Relaxed structures: P4/mmm TaRu(110) on I-4 Ni3P(101)

6 cells of TaRu(110) on 2 of Ni3P(101), with [1-10] along [010]; the film is strained by +2.8% and −2.9% in the plane and +0.6% along its normal. The learned potential PET-MAD placed the film on the substrate, for up to three pairs of terminations. DFT then relaxed up to 6 Å on each side of the interface, with the rest of the substrate held and the rest of the film rigid, and the same atoms of each slab alone.

The interface (Ni72P24Ru36Ta36), relaxed in r2SCAN+rVV10:
168
Lattice="-5.9117 6.5784 0 -7.3202 -6.5784 0 0 0 38.4" pbc="T T F"
Ni -7.68 -5.872 7.568
Ni -6.976 0.707 7.568
Ni -5.013 -4.254 7.732
Ni -4.308 2.325 7.732
P -9.078 1.166 7.859
P -2.462 1.166 7.859
Ni -11.009 -0.104 8.021
Ni -4.393 -0.104 8.021
P -5.09 -2.131 8.207
P -4.386 4.447 8.207
Ni -7.12 -3.083 8.435
Ni -6.415 3.496 8.435
Ni -9.653 -3.142 8.559
Ni -8.949 3.436 8.559
Ni -8.632 -0.791 8.755
Ni -2.016 -0.791 8.755
P -6.393 -5.176 9.078
P -5.689 1.403 9.078
Ni -6.349 -0.806 9.467
Ni -5.645 5.772 9.467
Ni -8.483 -4.981 9.707
Ni -7.779 1.597 9.707
Ni -10.177 1.109 10.017
Ni -3.561 1.109 10.017
Ni -10.488 -1.469 10.124
Ni -3.872 -1.469 10.124
Ni -5.502 -3.34 10.261
Ni -4.797 3.238 10.261
Ni -7.982 -2.533 10.62
Ni -7.278 4.045 10.62
P -9.913 -3.538 10.75
P -9.208 3.041 10.75
Ni -8.348 -0.257 11.242
Ni -1.732 -0.257 11.242
Ni -6.523 -5.497 11.285
Ni -5.819 1.082 11.285
Ni -5.862 -1.337 11.815
P -10.519 -0.127 11.832
P -3.903 -0.127 11.832
Ni -5.157 5.241 11.815
P -6.588 -3.366 12.194
P -5.883 3.212 12.194
Ni -8.572 -4.393 12.258
Ni -7.868 2.186 12.258
Ni -10.473 2.099 12.383
Ni -3.857 2.099 12.383
Ni -9.986 -2.144 12.504
Ni -3.371 -2.144 12.504
P -7.088 0.149 12.958
P -0.472 0.149 12.958
Ni -7.755 -1.965 13.415
Ni -7.065 4.623 13.388
Ni -9.173 0.281 13.58
Ni -2.571 0.272 13.554
Ni -4.992 -0.169 13.842
Ni -11.607 -0.148 13.82
Ni -5.242 -2.747 13.989
Ni -4.57 3.903 13.967
Ni -6.923 -4.602 14.107
Ni -6.186 1.986 14.06
Ni -9.34 -3.752 14.509
Ni -8.656 2.815 14.502
P -10.573 1.777 14.617
P -3.97 1.83 14.566
Ni -9.727 -1.467 15.205
Ni -3.174 -1.499 15.175
Ni -7.16 -0.176 15.205
Ni -0.639 -0.157 15.197
P -5.333 -1.452 15.716
P -11.934 -1.381 15.744
Ni -7.25 -2.613 15.778
Ni -6.584 4.056 15.77
Ni -2.721 0.868 16.023
P -7.246 2.029 16.004
P -8.077 -4.667 16.081
Ni -11.819 0.781 16.144
Ni -9.181 0.922 16.093
Ni -5.216 0.972 16.192
Ni -3.897 3.256 16.277
Ni -4.818 -3.53 16.477
P -1.949 -1.161 16.98
P -8.38 -1.075 16.968
Ni -8.396 3.217 17.52
Ni -9.017 -3.172 17.556
Ni -4.087 -1.465 17.583
Ni -10.481 -1.148 17.621
Ni -7.177 0.727 17.769
Ni -5.71 5.516 17.755
Ni -6.84 -4.223 17.896
Ni -1.489 0.77 18.032
Ni -5.908 2.934 17.997
Ni -6.473 -1.795 18.097
Ni -3.666 1.886 18.133
P -5.15 0.286 18.252
P -11.531 0.683 18.263
Ni -9.417 1.125 18.414
Ta -4.755 -3.522 19.375
Ta -2.221 -1.559 19.561
Ta -10.383 -2.812 19.736
Ta -8.033 -0.64 19.761
Ru -7.776 -3.28 19.994
Ru -7.915 2.395 19.962
Ta -7.376 -6.045 20.06
Ru -4.85 -1.04 20.101
Ru -10.637 -0.225 20.165
Ta -5.346 1.751 20.223
Ru -5.605 4.436 20.199
Ru -2.659 1.067 20.252
Ta -6.356 -2.208 21.879
Ta -9.318 1.201 21.876
Ru -6.845 0.353 22.049
Ru -5.985 -4.797 22.084
Ru -3.62 -2.707 22.072
Ru -9.091 -1.643 22.145
Ta -6.888 3.312 22.15
Ta -8.77 -4.341 22.151
Ru -1.317 -0.619 22.211
Ru -4.03 2.916 22.229
Ta -11.813 -1.026 22.312
Ta -3.966 0.076 22.286
Ta -4.871 -3.76 24.213
Ru -5.349 -1.202 24.247
Ta -7.885 -0.516 24.234
Ta -5.367 1.606 24.199
Ta -7.269 -6.037 24.266
Ru -7.581 -3.235 24.289
Ta -10.333 -2.59 24.343
Ta -2.553 -1.534 24.298
Ru -10.38 0.234 24.254
Ru -8.112 2.234 24.279
Ru -2.578 1.284 24.353
Ru -5.818 4.308 24.36
Ta -8.82 -4.33 26.433
Ta -6.38 -2.138 26.433
Ta -11.776 -1.041 26.433
Ta -3.94 0.055 26.433
Ta -9.336 1.152 26.433
Ta -6.896 3.344 26.433
Ru -6.126 -4.879 26.456
Ru -3.686 -2.686 26.456
Ru -9.082 -1.59 26.456
Ru -1.246 -0.493 26.456
Ru -6.642 0.603 26.456
Ru -4.202 2.796 26.456
Ru -7.602 -3.235 28.602
Ru -5.162 -1.042 28.602
Ru -10.558 0.054 28.602
Ru -2.722 1.15 28.602
Ru -8.118 2.247 28.602
Ru -5.678 4.44 28.602
Ta -7.344 -5.972 28.684
Ta -4.904 -3.779 28.684
Ta -10.299 -2.683 28.684
Ta -2.463 -1.586 28.684
Ta -7.859 -0.49 28.684
Ta -5.419 1.703 28.684
Ru -6.125 -4.878 30.663
Ru -3.685 -2.685 30.663
Ru -9.081 -1.588 30.663
Ru -1.245 -0.492 30.663
Ru -6.641 0.604 30.663
Ru -4.201 2.797 30.663
Ta -8.814 -4.321 30.853
Ta -6.374 -2.129 30.853
Ta -11.77 -1.032 30.853
Ta -3.934 0.064 30.853
Ta -9.33 1.161 30.853
Ta -6.89 3.353 30.853

The interface (Ni72P24Ru36Ta36), relaxed in r2SCAN+rVV10:
168
Lattice="-5.9117 6.5784 0 -7.3202 -6.5784 0 0 0 38.4" pbc="T T F"
P -6.282 -5.289 7.414
P -5.578 1.289 7.414
Ni -6.357 -0.648 7.908
Ni -5.652 5.931 7.908
Ni -8.326 -4.937 8.076
Ni -7.621 1.641 8.076
Ni -10.166 1.119 8.292
Ni -3.55 1.119 8.292
Ni -5.605 -3.371 8.425
Ni -10.573 -1.449 8.359
Ni -3.957 -1.45 8.359
Ni -4.901 3.208 8.425
P -9.913 -3.495 8.762
P -9.209 3.083 8.762
Ni -7.941 -2.513 8.911
Ni -7.237 4.065 8.911
Ni -8.343 -0.24 9.45
Ni -1.727 -0.24 9.45
Ni -6.48 -5.513 9.694
Ni -5.775 1.066 9.694
Ni -5.842 -1.389 10.074
P -10.472 -0.138 10.066
P -3.856 -0.138 10.066
Ni -5.138 5.189 10.074
P -6.59 -3.386 10.415
P -5.886 3.192 10.415
Ni -8.611 -4.387 10.474
Ni -7.907 2.192 10.474
Ni -10.417 2.155 10.618
Ni -3.801 2.155 10.618
Ni -9.969 -2.171 10.696
Ni -3.353 -2.172 10.696
P -7.096 0.122 11.21
P -0.481 0.121 11.21
Ni -7.775 -1.964 11.603
Ni -7.071 4.615 11.603
Ni -9.179 0.323 11.811
Ni -2.563 0.323 11.811
Ni -11.599 -0.134 12.052
Ni -4.983 -0.134 12.052
Ni -5.259 -2.71 12.196
Ni -4.555 3.868 12.196
Ni -6.915 -4.606 12.302
Ni -6.21 1.972 12.302
Ni -9.357 -3.785 12.727
Ni -8.652 2.793 12.727
P -10.593 1.798 12.847
P -3.977 1.798 12.847
Ni -9.791 -1.516 13.285
Ni -3.121 -1.497 13.386
Ni -7.201 -0.154 13.429
Ni -0.594 -0.157 13.431
Ni -7.253 -2.63 13.883
P -11.936 -1.363 13.915
P -5.264 -1.409 13.93
Ni -6.584 4.012 13.911
P -7.971 -4.621 14.323
Ni -2.637 0.912 14.341
P -7.292 1.981 14.268
Ni -5.193 0.79 14.433
Ni -9.286 0.94 14.371
Ni -11.881 0.888 14.51
Ni -4.013 3.198 14.549
Ni -4.739 -3.405 14.633
P -8.483 -1.127 14.968
P -1.89 -1.088 15.176
Ni -9.146 -3.227 15.518
Ni -10.565 -0.956 15.632
Ni -8.399 3.358 15.598
Ni -6.369 -1.412 15.838
Ni -3.948 -1.105 15.826
Ni -5.889 2.6 15.948
Ni -5.718 5.241 15.897
Ni -7.577 0.771 16.136
Ni -6.6 -3.902 16.211
Ni -1.051 0.787 16.204
Ni -3.47 1.561 16.526
P -5.354 0.475 16.625
Ni -10.099 1.662 16.631
P -11.971 0.526 16.773
Ni -8.499 -1.418 17.109
Ni -4.021 3.9 17.136
Ni -1.978 -1.236 17.635
P -6.288 3.801 17.652
Ni -4.873 -2.653 17.761
Ni -9.285 -3.497 17.97
Ni -8.349 2.936 17.989
P -7.057 -2.762 18.124
Ni -10.45 -0.517 18.059
P -8.655 0.748 18.084
Ni -6.641 -0.35 18.184
P -2.242 0.896 18.246
Ni -7.336 -5.046 18.294
Ni -5.179 2.025 18.289
Ni -4.184 -0.328 18.354
Ni -5.444 5.664 18.37
Ta -3.794 3.689 19.734
Ta -5.55 -4.356 19.92
Ta -3.278 -2.165 19.891
Ta -8.624 -1.13 19.905
Ru -6.594 3.744 19.997
Ru -5.893 -1.751 20.164
Ru -8.279 -3.72 20.312
Ta -0.763 0.072 20.312
Ta -6.131 1.052 20.252
Ru -3.376 1.093 20.287
Ru -8.9 1.699 20.265
Ru -11.188 -0.338 20.4
Ta -4.606 -0.439 22.118
Ru -2.111 -1.244 22.222
Ta -7.537 2.759 22.228
Ta -5.217 5.054 22.238
Ru -6.667 -5.239 22.344
Ru -4.376 -3.24 22.284
Ta -7.049 -2.679 22.282
Ru -9.769 -2.106 22.313
Ru -7.442 -0.105 22.27
Ru -4.781 2.495 22.265
Ta -10.004 0.613 22.407
Ta -2.108 1.699 22.425
Ta -6.047 1.161 24.294
Ta -3.159 -2.145 24.408
Ta -0.79 0.109 24.355
Ru -3.546 0.454 24.444
Ta -3.592 3.29 24.423
Ta -5.489 -4.379 24.508
Ru -8.112 -3.632 24.499
Ru -5.838 -1.588 24.451
Ta -8.608 -0.977 24.484
Ru -11.374 -0.598 24.478
Ru -8.606 1.844 24.462
Ru -6.331 3.917 24.484
Ru -6.79 -5.417 26.623
Ru -4.35 -3.225 26.623
Ta -7.044 -2.676 26.6
Ru -9.746 -2.128 26.623
Ru -1.91 -1.032 26.623
Ta -4.604 -0.483 26.6
Ru -7.306 0.065 26.623
Ta -10 0.613 26.6
Ta -2.164 1.71 26.6
Ru -4.866 2.257 26.623
Ta -7.56 2.806 26.6
Ta -5.12 4.999 26.6
Ru -8.266 -3.773 28.768
Ru -5.826 -1.581 28.768
Ru -11.222 -0.484 28.768
Ru -3.386 0.612 28.768
Ru -8.782 1.709 28.768
Ru -6.342 3.901 28.768
Ta -5.568 -4.317 28.85
Ta -3.128 -2.125 28.85
Ta -8.524 -1.028 28.85
Ta -0.688 0.068 28.85
Ta -6.084 1.165 28.85
Ta -3.644 3.357 28.85
Ru -6.79 -5.416 30.83
Ru -4.349 -3.223 30.83
Ru -9.745 -2.127 30.83
Ru -1.909 -1.03 30.83
Ru -7.305 0.066 30.83
Ru -4.865 2.259 30.83
Ta -7.038 -2.667 31.02
Ta -4.598 -0.474 31.02
Ta -9.994 0.622 31.02
Ta -2.158 1.719 31.02
Ta -7.554 2.815 31.02
Ta -5.114 5.008 31.02

The interface (Ni72P24Ru36Ta36), relaxed in r2SCAN+rVV10:
168
Lattice="-5.9117 6.5784 0 -7.3202 -6.5784 0 0 0 38.4" pbc="T T F"
Ni -8.945 -0.165 7.549
Ni -2.329 -0.165 7.549
Ni -9.293 -4.152 7.573
Ni -8.588 2.426 7.573
Ni -10.605 -2.043 7.757
Ni -3.989 -2.042 7.757
P -8.455 -2.224 7.998
P -7.751 4.355 7.998
Ni -6.536 -1.267 8.127
Ni -5.831 5.311 8.127
Ni -7.659 -5.598 8.646
Ni -6.954 0.98 8.646
Ni -5.046 -4.202 8.765
Ni -4.342 2.376 8.765
Ni -11.056 -0.056 9.14
Ni -4.441 -0.056 9.14
P -9.123 1.157 9.194
P -2.507 1.157 9.194
P -5.161 -2.123 9.536
P -4.456 4.455 9.536
Ni -7.194 -3.155 9.576
Ni -6.49 3.423 9.576
Ni -9.704 -3.18 9.82
Ni -9 3.398 9.82
Ni -8.583 -0.874 9.898
Ni -1.967 -0.874 9.898
P -6.366 -5.158 10.284
P -5.662 1.421 10.284
Ni -6.345 -0.689 10.726
Ni -5.64 5.889 10.726
Ni -8.468 -5.003 10.959
Ni -7.764 1.575 10.959
Ni -10.187 1.125 11.201
Ni -3.571 1.125 11.201
Ni -10.492 -1.439 11.326
Ni -3.876 -1.439 11.326
Ni -5.509 -3.337 11.433
Ni -4.805 3.242 11.433
Ni -7.95 -2.522 11.857
Ni -7.245 4.056 11.857
P -9.895 -3.509 11.993
P -9.191 3.07 11.993
Ni -6.51 -5.47 12.536
Ni -8.358 -0.252 12.457
Ni -1.742 -0.252 12.457
Ni -5.806 1.108 12.536
Ni -5.86 -1.32 13.021
P -10.514 -0.102 13.046
Ni -5.156 5.258 13.021
P -3.903 -0.103 13.054
P -6.563 -3.337 13.435
P -5.866 3.221 13.438
Ni -8.541 -4.36 13.495
Ni -7.852 2.21 13.51
Ni -10.46 2.128 13.611
Ni -3.838 2.133 13.587
Ni -9.977 -2.115 13.727
Ni -3.379 -2.126 13.71
P -7.112 0.188 14.208
P -0.476 0.193 14.164
Ni -7.749 -1.931 14.636
Ni -7.064 4.672 14.56
Ni -9.214 0.345 14.804
Ni -2.573 0.385 14.782
Ni -11.635 -0.056 15.008
Ni -5.028 -0.044 15.031
Ni -5.22 -2.7 15.21
Ni -4.543 3.875 15.189
Ni -6.903 -4.518 15.395
Ni -6.267 2.055 15.434
Ni -9.389 -3.818 15.698
Ni -8.71 2.682 15.752
P -4.035 1.821 15.91
P -10.648 1.756 15.996
Ni -3.116 -1.504 16.098
Ni -9.831 -1.475 16.209
Ni -0.595 -0.043 16.389
Ni -7.357 -0.064 16.469
P -12.059 -1.294 16.833
P -5.528 -1.297 16.809
Ni -6.59 4.069 16.881
Ni -7.3 -2.551 17.042
P -7.99 -4.599 17.379
Ni -2.654 0.996 17.463
Ni -5.351 0.925 17.596
Ni -4.987 -3.339 17.688
Ni -9.39 0.943 17.704
P -7.25 1.956 17.657
Ni -4.448 3.187 17.73
Ni -12.044 0.989 17.901
P -8.577 -1.171 18.017
P -1.83 -0.997 18.038
Ni -8.618 3.564 18.011
Ni -9.465 -3.228 18.157
Ni -4.014 -0.912 18.19
Ni -10.762 -1.115 18.444
Ta -6.064 -1.226 19.62
Ta -6.311 4.094 19.617
Ta -3.741 1.137 19.75
Ta -8.998 2.119 19.93
Ru -1.113 0.274 19.956
Ru -6.396 1.437 20.036
Ru -5.678 -3.755 20.118
Ru -3.248 -1.825 20.223
Ru -8.741 -0.494 20.169
Ru -3.682 3.803 20.225
Ta -8.279 -3.537 20.264
Ta -11.584 0.114 20.358
Ta -5.053 2.649 22.018
Ta -2.107 -0.665 22.092
Ru -4.797 -0.073 22.127
Ta -4.518 -2.771 22.161
Ru -7.06 -2.079 22.177
Ta -9.888 -1.717 22.218
Ta -7.442 0.483 22.201
Ru -10.004 1.192 22.244
Ru -2.517 1.913 22.165
Ru -7.702 3.168 22.184
Ru -5.528 5.227 22.15
Ta -7.003 -5.002 22.275
Ta -8.358 -3.476 24.147
Ta -11.506 0.02 24.13
Ru -3.312 -1.721 24.342
Ru -1.049 0.305 24.348
Ta -3.594 1.019 24.324
Ru -6.158 1.634 24.319
Ru -3.835 3.744 24.344
Ta -6.517 4.272 24.334
Ru -5.586 -3.766 24.362
Ta -6.041 -1.104 24.37
Ru -8.808 -0.716 24.413
Ta -8.886 2.086 24.38
Ta -6.973 -5.02 26.481
Ta -4.533 -2.827 26.481
Ru -7.235 -2.28 26.504
Ta -9.929 -1.731 26.481
Ta -2.093 -0.634 26.481
Ru -4.795 -0.087 26.504
Ta -7.489 0.462 26.481
Ru -10.191 1.01 26.504
Ru -2.355 2.106 26.504
Ta -5.049 2.655 26.481
Ru -7.751 3.202 26.504
Ru -5.311 5.395 26.504
Ru -5.755 -3.925 28.65
Ru -3.315 -1.732 28.65
Ru -8.711 -0.636 28.65
Ru -0.875 0.461 28.65
Ru -6.271 1.557 28.65
Ru -3.831 3.75 28.65
Ta -8.453 -3.373 28.732
Ta -6.013 -1.18 28.732
Ta -11.409 -0.083 28.732
Ta -3.573 1.013 28.732
Ta -8.969 2.109 28.732
Ta -6.528 4.302 28.732
Ru -7.234 -2.278 30.712
Ru -4.794 -0.085 30.712
Ru -10.19 1.011 30.712
Ru -2.354 2.107 30.712
Ru -7.75 3.204 30.712
Ru -5.31 5.397 30.712
Ta -6.967 -5.011 30.901
Ta -4.527 -2.818 30.901
Ta -9.923 -1.722 30.901
Ta -2.087 -0.625 30.901
Ta -7.483 0.471 30.901
Ta -5.043 2.664 30.901
